Relaxed structures: Fm-3m TaC(100) on Fm-3m Ir(100)

4 cells of TaC(100) on 5 of Ir(100), with [01-1] along [01-3]; the film is strained by −3.8% and −3.8% in the plane and +1.0% along its normal. The learned potential PET-MAD placed the film on the substrate, for up to three pairs of terminations. DFT then relaxed up to 6 Å on each side of the interface, with the rest of the substrate held and the rest of the film rigid, and the same atoms of each slab alone.

The interface (24 C, 35 Ir and 24 Ta atoms), relaxed in r2SCAN+rVV10:
83
Lattice="2.71 5.4201 0 -5.4201 2.71 0 0 0 38.4" pbc="T T F"
Ir -2.705 2.704 6.677
Ir 0.005 2.704 6.677
Ir -2.705 5.414 6.677
Ir 0.005 5.414 6.677
Ir -2.705 8.124 6.677
Ir -1.352 1.351 8.502
Ir -4.062 4.062 8.502
Ir -1.352 4.062 8.502
Ir 1.358 4.062 8.502
Ir -1.352 6.772 8.502
Ir -2.709 2.709 10.429
Ir 0.001 2.709 10.429
Ir -2.709 5.419 10.429
Ir 0.001 5.419 10.429
Ir -2.709 8.129 10.429
Ir -1.355 1.355 12.361
Ir -4.065 4.065 12.361
Ir -1.355 4.065 12.361
Ir 1.355 4.065 12.361
Ir -1.355 6.775 12.361
Ir -2.71 2.71 14.304
Ir 0 2.722 14.272
Ir -2.722 5.419 14.272
Ir 0.012 5.42 14.272
Ir -2.71 8.117 14.272
Ir -1.303 1.324 16.172
Ir -4.117 4.095 16.173
Ir -1.324 4.117 16.173
Ir 1.355 4.065 16.226
Ir -1.385 6.723 16.172
Ir -2.71 2.709 17.781
Ir -0.096 2.818 18.226
Ir -2.821 5.322 18.226
Ir 0.111 5.515 18.227
Ir -2.614 8.017 18.226
Ta -2.711 2.705 20.259
C -0.673 3.362 20.319
Ta 1.354 4.061 20.266
C -3.366 4.743 20.317
C 0.655 6.089 20.319
C -2.038 7.47 20.318
Ta 0 1.351 20.501
Ta -1.355 5.415 20.501
C 0 1.351 22.639
C -2.71 2.706 22.59
C 1.355 4.061 22.584
C -1.355 5.416 22.639
Ta -0.682 3.381 22.676
Ta -3.385 4.735 22.677
Ta 0.674 6.097 22.677
Ta -2.029 7.451 22.677
Ta -0.001 1.351 24.848
Ta -1.355 5.416 24.848
Ta -2.711 2.706 24.881
C -0.677 3.383 24.915
Ta 1.355 4.061 24.878
C -3.388 4.739 24.915
C 0.677 6.093 24.916
C -2.033 7.449 24.915
C 0 1.351 27.158
C -2.71 2.706 27.158
Ta -0.678 3.383 27.158
C 1.355 4.061 27.158
Ta -3.388 4.738 27.158
C -1.355 5.416 27.158
Ta 0.677 6.093 27.158
Ta -2.033 7.448 27.158
Ta -0.002 1.352 29.354
Ta -2.712 2.707 29.354
C -0.68 3.384 29.435
Ta 1.353 4.062 29.354
C -3.39 4.739 29.435
Ta -1.357 5.417 29.354
C 0.675 6.094 29.435
C -2.035 7.449 29.435
Ta -0.675 3.387 31.519
Ta -3.385 4.742 31.519
Ta 0.68 6.097 31.519
Ta -2.03 7.452 31.519
C 0.003 1.354 31.785
C -2.707 2.709 31.785
C 1.358 4.064 31.785
C -1.352 5.419 31.785

The strained slab of Fm-3m TaC(100) alone (24 C and 24 Ta atoms), relaxed in r2SCAN+rVV10:
48
Lattice="2.71 5.4201 0 -5.4201 2.71 0 0 0 25.6" pbc="T T F"
C -0.676 3.393 7.05
C -3.387 4.748 7.05
C 0.678 6.103 7.05
C -2.032 7.458 7.05
Ta 0.001 1.361 7.302
Ta -2.709 2.716 7.302
Ta 1.356 4.071 7.302
Ta -1.354 5.426 7.302
C 0.001 1.361 9.392
C -2.709 2.716 9.392
C 1.356 4.071 9.392
C -1.354 5.426 9.392
Ta -0.676 3.393 9.466
Ta -3.386 4.748 9.466
Ta 0.679 6.103 9.466
Ta -2.032 7.458 9.466
Ta 0.001 1.361 11.622
Ta -2.709 2.716 11.623
Ta 1.356 4.071 11.623
Ta -1.354 5.426 11.623
C -0.676 3.394 11.707
C -3.386 4.749 11.707
C 0.679 6.104 11.707
C -2.031 7.459 11.707
C 0.001 1.361 13.934
C -2.709 2.716 13.934
Ta -0.676 3.393 13.934
C 1.356 4.071 13.934
Ta -3.386 4.748 13.934
C -1.354 5.426 13.934
Ta 0.679 6.103 13.934
Ta -2.031 7.458 13.934
Ta 0 1.362 16.131
Ta -2.711 2.717 16.131
Ta 1.355 4.072 16.131
Ta -1.356 5.427 16.131
C -0.679 3.394 16.212
C -3.389 4.749 16.212
C 0.676 6.104 16.212
C -2.034 7.459 16.212
Ta -0.674 3.397 18.295
Ta -3.384 4.752 18.295
Ta 0.682 6.107 18.295
Ta -2.029 7.462 18.295
C 0.004 1.364 18.561
C -2.706 2.719 18.561
C 1.359 4.074 18.561
C -1.351 5.429 18.561
